Relaxed surfaces of NbSi (Cmcm)

Miller indices refer to the conventional cell with roughly a = 3.5 Å, b = 9.5 Å, c = 3.7 Å. A slab's termination, or an adsorbate's site, needn't be the most stable one. Unless it was free, the lattice is the bulk crystal's, which may come from another functional.

A (111) slab (8 Nb and 8 Si atoms), relaxed in r2SCAN:
16
Lattice="5.0208 0 0 -1.2276 4.9627 0 0 0 23.0087" pbc="T T F"
Si 0.169 4.757 7.271
Nb 1.338 2.343 7.825
Si 3.813 2.946 7.923
Nb 3.809 0.306 8.203
Si 0.013 1.998 9.912
Nb 0.021 4.608 10.013
Nb 2.511 2.584 10.463
Si 3.676 0.223 10.724
Si 3.91 4.137 12.285
Nb 0.055 1.777 12.546
Nb 1.317 4.715 12.995
Si 2.552 2.363 13.097
Nb 3.778 4.055 14.805
Si 3.773 1.414 15.086
Nb 1.227 2.018 15.183
Si 1.169 4.566 15.738

A (111) slab with H added as an adsorbate (1 H, 16 Nb and 16 Si atoms), relaxed in r2SCAN with the first 16 atoms held:
33
Lattice="3.7933 4.9627 0 -6.2484 4.9627 0 0 0 23.0087" pbc="T T F"
Si -4.852 4.757 6.021
Si 0.169 4.757 6.021
Nb 1.338 2.343 6.575
Nb 0.111 7.305 6.575
Si -1.207 2.946 6.673
Si -2.435 7.909 6.673
Nb -2.44 5.268 6.953
Nb 2.581 5.268 6.953
Si 0.013 1.998 8.662
Si -1.214 6.96 8.662
Nb -5 4.608 8.763
Nb 0.021 4.608 8.763
Nb -2.51 2.584 9.213
Nb -3.738 7.547 9.213
Si -2.572 5.186 9.474
Si 2.449 5.186 9.474
Si -1.109 4.142 11.025
Si -2.337 9.1 11.04
Nb 0.055 1.781 11.278
Nb -1.179 6.743 11.273
Nb -3.703 4.731 11.746
Si -2.49 2.372 11.845
Nb 1.317 4.71 11.788
Si -3.702 7.329 11.853
Nb -1.223 4.056 13.526
Nb -2.465 9.021 13.561
Si -1.187 1.434 13.722
Si -2.443 6.382 13.836
Nb 1.26 2.053 13.976
Nb 0.047 6.983 14
Si -3.836 4.581 14.497
Si 1.185 4.587 14.52
H 0.716 5.882 15.492

A (111) slab with H added as an adsorbate (1 H, 16 Nb and 16 Si atoms), relaxed in r2SCAN with the first 16 atoms held:
33
Lattice="3.7933 4.9627 0 -6.2484 4.9627 0 0 0 23.0087" pbc="T T F"
Si -4.852 4.757 6.021
Si 0.169 4.757 6.021
Nb 1.338 2.343 6.575
Nb 0.111 7.305 6.575
Si -1.207 2.946 6.673
Si -2.435 7.909 6.673
Nb -2.44 5.268 6.953
Nb 2.581 5.268 6.953
Si 0.013 1.998 8.662
Si -1.214 6.96 8.662
Nb -5 4.608 8.763
Nb 0.021 4.608 8.763
Nb -2.51 2.584 9.213
Nb -3.738 7.547 9.213
Si -2.572 5.186 9.474
Si 2.449 5.186 9.474
Si -1.108 4.148 11.027
Si -2.337 9.109 11.047
Nb 0.054 1.788 11.278
Nb -1.181 6.752 11.293
Si -2.476 2.375 11.838
Nb -3.696 4.72 11.761
Nb 1.315 4.723 11.754
Si -3.709 7.331 11.863
Nb -1.207 4.092 13.533
Nb -2.454 9.08 13.565
Si -1.273 1.451 13.785
Si -2.471 6.403 13.846
Nb 0.005 6.97 13.945
Nb 1.229 1.973 13.969
Si -3.738 4.526 14.486
Si 1.198 4.567 14.499
H -5.385 5.282 14.983

A (111) slab with H added as an adsorbate (1 H, 16 Nb and 16 Si atoms), relaxed in r2SCAN with the first 16 atoms held:
33
Lattice="3.7933 4.9627 0 -6.2484 4.9627 0 0 0 23.0087" pbc="T T F"
Si -4.852 4.757 6.021
Si 0.169 4.757 6.021
Nb 1.338 2.343 6.575
Nb 0.111 7.305 6.575
Si -1.207 2.946 6.673
Si -2.435 7.909 6.673
Nb -2.44 5.268 6.953
Nb 2.581 5.268 6.953
Si 0.013 1.998 8.662
Si -1.214 6.96 8.662
Nb -5 4.608 8.763
Nb 0.021 4.608 8.763
Nb -2.51 2.584 9.213
Nb -3.738 7.547 9.213
Si -2.572 5.186 9.474
Si 2.449 5.186 9.474
Si -1.114 4.145 11.043
Si -2.337 9.107 11.036
Nb 0.06 1.789 11.285
Nb -1.172 6.749 11.286
Nb 1.314 4.72 11.748
Si -2.471 2.363 11.845
Nb -3.706 4.708 11.768
Si -3.698 7.326 11.837
Nb -1.229 4.053 13.561
Nb -2.482 9.005 13.553
Si -1.221 1.392 13.787
Si -2.458 6.375 13.816
Nb 1.238 2.054 13.941
Nb 0.028 7.009 13.963
Si -3.943 4.649 14.47
Si 1.165 4.595 14.513
H -2.763 3.472 14.966

A (111) slab with H added as an adsorbate (1 H, 16 Nb and 16 Si atoms), relaxed in r2SCAN with the first 16 atoms held:
33
Lattice="3.7933 4.9627 0 -6.2484 4.9627 0 0 0 23.0087" pbc="T T F"
Si -4.852 4.757 6.021
Si 0.169 4.757 6.021
Nb 1.338 2.343 6.575
Nb 0.111 7.305 6.575
Si -1.207 2.946 6.673
Si -2.435 7.909 6.673
Nb -2.44 5.268 6.953
Nb 2.581 5.268 6.953
Si 0.013 1.998 8.662
Si -1.214 6.96 8.662
Nb -5 4.608 8.763
Nb 0.021 4.608 8.763
Nb -2.51 2.584 9.213
Nb -3.738 7.547 9.213
Si -2.572 5.186 9.474
Si 2.449 5.186 9.474
Si -1.116 4.144 11.035
Si -2.338 9.11 11.033
Nb 0.051 1.797 11.285
Nb -1.178 6.743 11.277
Nb -3.705 4.706 11.755
Nb 1.312 4.726 11.755
Si -3.688 7.322 11.849
Si -2.488 2.365 11.858
Nb -2.464 9.053 13.544
Nb -1.256 4.052 13.551
Si -1.236 1.429 13.819
Nb 1.256 2.043 13.946
Si -2.427 6.423 13.906
Nb 0.006 6.999 14.049
Si -3.827 4.609 14.49
Si 1.193 4.572 14.503
H -1.255 6.609 15.343

A (111) slab with N added as an adsorbate (1 N, 16 Nb and 16 Si atoms), relaxed in r2SCAN with the first 16 atoms held:
33
Lattice="3.7933 4.9627 0 -6.2484 4.9627 0 0 0 23.0087" pbc="T T F"
Si -4.852 4.757 6.021
Si 0.169 4.757 6.021
Nb 1.338 2.343 6.575
Nb 0.111 7.305 6.575
Si -1.207 2.946 6.673
Si -2.435 7.909 6.673
Nb -2.44 5.268 6.953
Nb 2.581 5.268 6.953
Si 0.013 1.998 8.662
Si -1.214 6.96 8.662
Nb -5 4.608 8.763
Nb 0.021 4.608 8.763
Nb -2.51 2.584 9.213
Nb -3.738 7.547 9.213
Si -2.572 5.186 9.474
Si 2.449 5.186 9.474
Si -1.113 4.147 11.024
Si -2.347 9.118 11.067
Nb 0.056 1.791 11.233
Nb -1.186 6.758 11.286
Nb -3.712 4.77 11.735
Si -2.485 2.37 11.831
Nb 1.314 4.708 11.791
Si -3.715 7.344 11.883
Nb -1.206 4.027 13.529
Si -1.178 1.431 13.742
Si -2.397 6.295 13.723
Nb -2.537 8.939 13.696
Nb 0.053 7.013 13.965
Nb 1.348 2.132 14.08
Si -3.847 4.577 14.497
Si 1.013 4.741 14.654
N 2.241 3.614 15.145

A (111) slab (12 Nb and 12 Si atoms), relaxed in r2SCAN:
24
Lattice="5.0208 0 0 -1.2276 4.9627 0 0 0 27.9348" pbc="T T F"
Si 0.171 4.766 7.28
Nb 1.349 2.352 7.82
Si 3.817 2.954 7.917
Nb 3.815 0.317 8.191
Si 0.014 2 9.887
Nb 0.012 4.603 10.029
Nb 2.51 2.609 10.434
Si 3.659 0.255 10.729
Si 3.87 4.139 12.296
Nb 0.017 1.792 12.469
Nb 1.294 4.706 13.042
Si 2.484 2.372 13.122
Si 3.875 1.386 14.812
Nb 3.837 4.015 14.892
Nb 1.321 1.967 15.466
Si 1.262 4.582 15.639
Si 2.7 3.504 17.206
Nb 3.849 1.149 17.5
Nb 0.099 4.118 17.906
Si 1.324 1.758 18.047
Nb 2.544 3.441 19.743
Si 2.542 0.804 20.018
Nb -0.011 1.407 20.115
Si -0.061 3.955 20.655

A (101) slab (18 Nb and 18 Si atoms), relaxed in r2SCAN:
36
Lattice="5.1123 0 0 0 9.4079 0 0 0 24.9881" pbc="T T F"
Si 4.456 5.415 7.258
Si 1.899 8.697 7.258
Nb 1.966 6.137 7.613
Nb 4.522 7.975 7.613
Si 3.318 0.818 8.384
Si 0.762 3.886 8.384
Nb 0.755 1.294 8.801
Nb 3.311 3.41 8.801
Nb 4.558 6.066 9.936
Nb 2.001 8.046 9.936
Si 1.967 5.41 9.991
Si 4.523 8.702 9.991
Nb 3.331 1.345 11.161
Nb 0.775 3.359 11.161
Si 0.784 0.755 11.281
Si 3.34 3.949 11.281
Si 4.727 5.462 12.494
Nb 2.171 6.065 12.494
Nb 4.727 8.047 12.494
Si 2.171 8.65 12.494
Si 3.558 0.755 13.707
Si 1.002 3.949 13.707
Nb 1.01 1.345 13.827
Nb 3.566 3.359 13.827
Si 2.374 5.41 14.997
Si 4.93 8.702 14.997
Nb 4.896 6.066 15.052
Nb 2.34 8.046 15.052
Nb 3.587 1.294 16.187
Nb 1.031 3.41 16.187
Si 1.023 0.818 16.605
Si 3.58 3.886 16.605
Nb 2.376 6.137 17.376
Nb 4.932 7.975 17.376
Si 4.998 5.415 17.731
Si 2.442 8.697 17.731

A (010) slab (6 Nb and 6 Si atoms), relaxed in r2SCAN:
12
Lattice="3.511 0 0 0 3.716 0 0 0 27.3952" pbc="T T F"
Si 0 0.929 7.379
Nb 1.755 2.787 8.011
Nb 0 0.929 10.006
Si 1.755 2.787 10.594
Si 1.755 0.929 12.095
Nb 0 2.787 12.679
Nb 1.755 0.929 14.716
Si 0 2.787 15.301
Si 0 0.929 16.801
Nb 1.755 2.787 17.389
Nb 0 0.929 19.385
Si 1.755 2.787 20.017

A (112) slab (14 Nb and 14 Si atoms), relaxed in r2SCAN:
28
Lattice="5.0208 0 0 -2.4551 7.5557 0 0 0 25.6453" pbc="T T F"
Si -2.344 7.29 7.701
Nb 0.201 6.36 7.753
Si 0.146 3.865 7.936
Nb 2.54 4.726 8.7
Nb 1.269 1.78 9.185
Si 3.744 2.487 9.22
Si -1.2 6.808 9.748
Nb 3.73 0.02 10.092
Nb 0.032 4.65 10.628
Si 2.462 5.459 11.142
Si 0.008 2.17 11.333
Nb 2.513 2.93 11.744
Nb 1.239 0.004 12.197
Si 3.675 0.727 12.673
Si -1.109 5.001 12.973
Nb 1.327 5.724 13.449
Nb 0.052 2.798 13.901
Si 2.558 3.558 14.312
Si 0.103 0.269 14.503
Nb 2.534 1.078 15.018
Nb -1.164 5.708 15.554
Si 1.31 6.476 15.898
Si 3.842 3.241 16.426
Nb 1.297 3.948 16.46
Nb 0.026 1.002 16.945
Si 2.42 1.863 17.709
Si 2.455 5.993 17.945
Nb -0.09 6.924 17.892
